Relaxed structures from a DFT study of P on O's site in InGaZnO4 (P2/m)

They can include metastable forms and reference structures, such as a clean host or a free molecule. Learned potentials proposed many of the starting structures, and made any amorphous part.

A periodic cell (Ga24In24O95PZn24, charge -1), relaxed in r2SCAN:
168
Lattice="-9.5138 3.2959 -8.5977 -2.0024 -9.8877 8.5977 -7.7605 6.5918 8.5977" pbc="T T T"
O -11.463 4.96 -5.413
O -8.609 3.302 -5.283
In -10.517 -0.002 -4.289
In -7.636 1.647 -4.299
In -10.512 3.299 -4.298
O -6.68 0.003 -3.279
O -12.4 3.289 -3.28
O -9.571 -1.654 -3.176
O -9.567 1.647 -3.168
Zn -12.467 0 -1.313
Zn -6.696 -0.025 -1.302
Zn -12.469 3.299 -1.301
Zn -6.688 3.296 -1.306
Zn -12.465 6.604 -1.306
Ga -15.302 8.247 -1.266
Ga -9.571 -1.666 -1.242
Ga -9.572 1.642 -1.236
Ga -3.792 1.64 -1.226
Ga -9.573 4.955 -1.232
O -10.486 -3.31 -1.031
O -10.485 -0.014 -1.041
O -4.72 0.006 -1.023
O -10.481 3.298 -1.033
O -7.728 -1.678 -0.948
O -13.487 1.644 -0.949
O -7.717 1.644 -0.942
O -13.465 4.956 -0.918
O -9.557 -4.943 0.923
O -9.555 -1.658 0.91
O -9.556 1.636 0.887
O -3.787 1.645 0.921
O -9.553 4.959 0.888
O -12.551 -3.286 1.034
O -6.801 -3.315 1.013
O -3.846 -1.655 0.998
O -12.56 0.007 1.009
O -6.782 -0.04 0.951
O -12.578 3.291 0.98
O -6.783 3.297 0.987
O -15.3 4.907 0.976
O -12.554 6.594 1.037
O -15.296 8.282 1.008
O -1.024 0.026 1.117
Ga -7.712 -4.954 1.238
Ga -7.705 -1.667 1.217
Ga -13.465 -1.642 1.216
Ga -7.691 1.624 1.158
Ga -13.478 1.653 1.22
Zn -10.589 3.297 1.235
Ga -13.464 4.941 1.238
Zn -10.578 -6.583 1.323
Zn -10.577 -3.3 1.3
Zn -4.838 -3.298 1.334
Ga -1.994 -1.598 1.271
Zn -10.581 -0.009 1.257
Zn -4.827 0.006 1.311
Zn -16.265 6.594 1.326
O -7.701 -1.669 3.147
O -7.655 1.567 3.054
O -7.653 5.03 3.056
O -7.714 -4.945 3.18
O -13.465 -1.645 3.157
O -1.954 -1.647 3.197
O -10.639 -0.038 3.241
O -13.49 1.645 3.152
O -10.716 3.296 3.174
O -4.8 3.301 3.242
O -13.472 4.953 3.177
O -13.456 8.241 3.195
O -10.619 -3.312 3.283
O -4.873 -3.292 3.317
O -4.847 0.004 3.286
O -16.371 3.292 3.302
O -16.38 6.591 3.297
O -10.638 6.629 3.261
In -6.683 3.298 4.146
In -9.672 1.593 4.163
In -9.671 5 4.177
In -6.759 -6.591 4.309
In -9.637 -4.95 4.314
In -3.885 -4.935 4.296
In -12.517 -3.29 4.303
In -6.766 -3.293 4.313
In -9.638 -1.675 4.276
In -15.379 -1.631 4.286
In -3.889 -1.642 4.308
In -12.533 -0.001 4.282
In -6.757 0.008 4.293
In -15.398 1.649 4.304
In -3.858 1.643 4.307
In -12.519 3.297 4.297
In -15.395 4.939 4.299
In -12.533 6.6 4.314
O -8.657 -6.598 5.32
O -2.9 -6.568 5.308
O -14.414 -3.281 5.311
O -8.666 -3.311 5.313
O -2.906 -3.292 5.311
O -8.659 -0.083 5.268
O -14.418 0.004 5.309
O -14.419 3.291 5.313
O -5.803 -8.236 5.436
O -11.571 -4.938 5.432
O -5.812 -4.948 5.428
O -11.572 -1.644 5.413
O -5.817 -1.639 5.422
O -17.326 1.648 5.428
O -11.638 1.613 5.413
O -5.728 1.614 5.415
O -11.635 4.973 5.427
P -8.642 3.292 5.522
Zn -8.709 0.038 7.227
Zn -8.703 6.574 7.24
Zn -2.944 -6.601 7.281
Zn -8.699 -3.262 7.295
Zn -14.46 -0.001 7.286
Ga -11.585 1.641 7.337
Ga -5.792 1.655 7.337
Zn -14.451 3.276 7.292
Ga -5.808 -4.935 7.363
Ga -11.568 -1.632 7.358
Ga -5.823 -1.629 7.362
Ga -17.334 1.633 7.366
Ga -11.579 4.951 7.351
O -6.717 -3.289 7.538
O -6.709 -6.593 7.57
O -12.486 -3.278 7.557
O -18.248 -0.017 7.575
O -12.496 0.001 7.585
O -6.737 0.025 7.554
O -12.468 3.294 7.575
O -3.945 -8.248 7.686
O -3.959 -4.951 7.668
O -9.718 -4.935 7.652
O -15.47 -1.635 7.703
O -9.725 -1.61 7.654
O -15.486 1.634 7.671
Zn -8.7 3.304 7.69
O -6.594 3.308 7.729
O -9.789 1.565 7.817
O -9.776 5.043 7.824
O -5.798 -4.927 9.505
O -8.773 -3.259 9.542
O -11.55 -1.645 9.517
O -5.808 -1.641 9.492
O -14.554 0.002 9.65
O -11.609 1.65 9.611
O -8.782 -0.007 9.688
O -8.811 3.301 9.681
Ga -3.943 -8.231 9.832
Ga -9.69 -4.917 9.758
Ga -15.462 -1.642 9.843
Ga -9.7 -1.636 9.818
Zn -6.808 -6.588 9.855
Zn -12.582 -3.285 9.874
Zn -6.819 -3.282 9.897
Zn -12.586 -0.009 9.908
Zn -6.824 -0.003 9.913
Ga -9.756 1.608 9.862
O -9.708 -1.642 11.757
O -9.714 1.653 11.789
O -6.851 -3.279 11.866
O -12.626 0.002 11.895
In -8.759 -3.298 12.892
In -11.637 -1.621 12.888
In -8.762 -0.007 12.888
O -10.656 -3.211 13.884
O -7.727 -4.895 14.012
